Relaxed point defects in InN3Li6 (C2/m)

Each is one defect in a periodic cell, named by the atoms that it adds and removes. Nearby atoms may have rearranged, and its site needn't be the most stable one. Unless it was free, the lattice is the bulk crystal's, which may come from another functional.

One In vacancy (In11Li72N36), relaxed in r2SCAN:
119
Lattice="0 10.4806 0 -6.1189 -5.2403 -7.1225 -9.4044 15.7209 7.122" pbc="T T T"
Li -7.84 -1.74 -5.653
Li -7.697 1.786 -5.589
Li -7.459 5.199 -5.552
N -6.51 0.008 -5.366
N -6.475 3.487 -5.335
N -6.492 6.954 -5.338
In -5.256 -1.78 -4.999
In -5.199 1.766 -5.004
Li -5.259 5.218 -4.909
N -9.352 5.222 -4.27
N -9.368 1.721 -4.212
N -9.339 8.731 -4.182
Li -7.98 3.462 -4.015
Li -8 7.042 -4.028
Li -8.007 10.444 -3.986
Li -10.322 3.486 -3.91
Li -5.796 3.617 -3.184
Li -5.813 6.805 -3.216
Li -5.784 0.015 -3.07
N -4.469 5.228 -2.952
Li -11.31 8.727 -2.962
N -4.492 1.732 -2.927
N -4.463 8.745 -2.907
Li -3.484 0.039 -2.798
Li -11.266 5.262 -2.789
Li -11.275 12.179 -2.842
Li -3.561 6.943 -2.732
Li -3.602 3.48 -2.64
In -8.618 5.243 -2.167
In -8.695 8.719 -2.085
In -8.656 12.213 -2.099
N -7.34 3.485 -1.79
N -7.343 6.986 -1.807
N -7.37 10.462 -1.792
Li -6.076 8.67 -1.597
Li -5.989 5.234 -1.459
Li -6.015 12.284 -1.526
Li -3.16 8.731 -1.361
Li -11.053 7.013 -1.319
Li -11.093 10.444 -1.311
Li -11.002 13.954 -1.304
Li -3.554 5.082 -1.088
Li -3.588 1.897 -1.041
N -10.204 15.721 -0.647
N -2.448 3.496 -0.51
N -2.493 6.989 -0.518
N -10.249 8.724 -0.495
Li -4.563 10.351 -0.507
N -2.502 10.437 -0.474
N -10.255 12.202 -0.533
Li -4.517 7.119 -0.449
Li -12.283 8.742 -0.359
Li -12.311 12.203 -0.385
Li -12.145 15.708 -0.336
Li -1.245 1.809 -0.09
Li -1.215 5.221 -0.143
Li -8.99 6.931 -0.139
Li -1.148 8.662 -0.093
Li -8.98 10.484 -0.143
Li -8.831 14.011 -0.138
Li -6.372 13.965 0.043
Li -6.717 7.024 0.116
Li -6.719 10.446 0.103
Li -14.546 11.938 0.23
Li -14.441 15.711 0.159
Li -14.502 19.474 0.241
N -13.029 10.471 0.511
N -5.227 5.381 0.576
N -5.317 8.735 0.587
N -5.214 12.077 0.558
N -12.978 13.982 0.644
N -12.975 17.45 0.604
Li -4.169 13.929 0.934
Li -3.254 5.699 1.02
Li -3.255 8.888 0.968
Li -11.085 10.518 0.993
Li -11.066 13.583 1.015
Li -3.213 11.606 1.058
Li -11.09 17.813 1.071
Li -9.549 15.706 1.443
Li -9.403 8.763 1.462
Li -9.35 12.197 1.506
Li -4.828 7.094 1.694
Li -4.893 10.386 1.703
N -8.164 10.491 1.734
Li -12.409 15.727 1.714
N -8.194 17.456 1.734
Li -12.726 12.035 1.815
N -8.174 13.957 1.766
Li -12.692 19.401 1.831
In -6.821 12.252 2.086
In -6.879 15.692 2.073
In -6.926 8.728 2.162
N -11.002 12.21 2.915
N -10.978 19.21 2.915
Li -4.262 12.282 3.013
Li -4.293 15.641 3
N -11.005 15.726 3.045
Li -12.036 13.95 3.146
Li -9.662 14.014 3.148
Li -9.636 17.423 3.135
Li -9.624 20.943 3.124
Li -12.001 17.504 3.253
Li -11.972 20.937 3.345
Li -7.417 10.519 4.13
Li -7.462 13.936 4.069
N -6.152 15.708 4.149
Li -7.427 17.444 4.089
N -6.141 12.226 4.175
N -6.109 19.199 4.195
In -10.3 19.197 5.038
In -10.298 22.693 5.029
In -10.302 15.729 5.116
N -9.005 13.965 5.408
N -8.981 17.458 5.394
N -9.003 20.954 5.377
Li -7.648 15.696 5.615
Li -7.693 19.174 5.74
Li -7.698 22.746 5.757
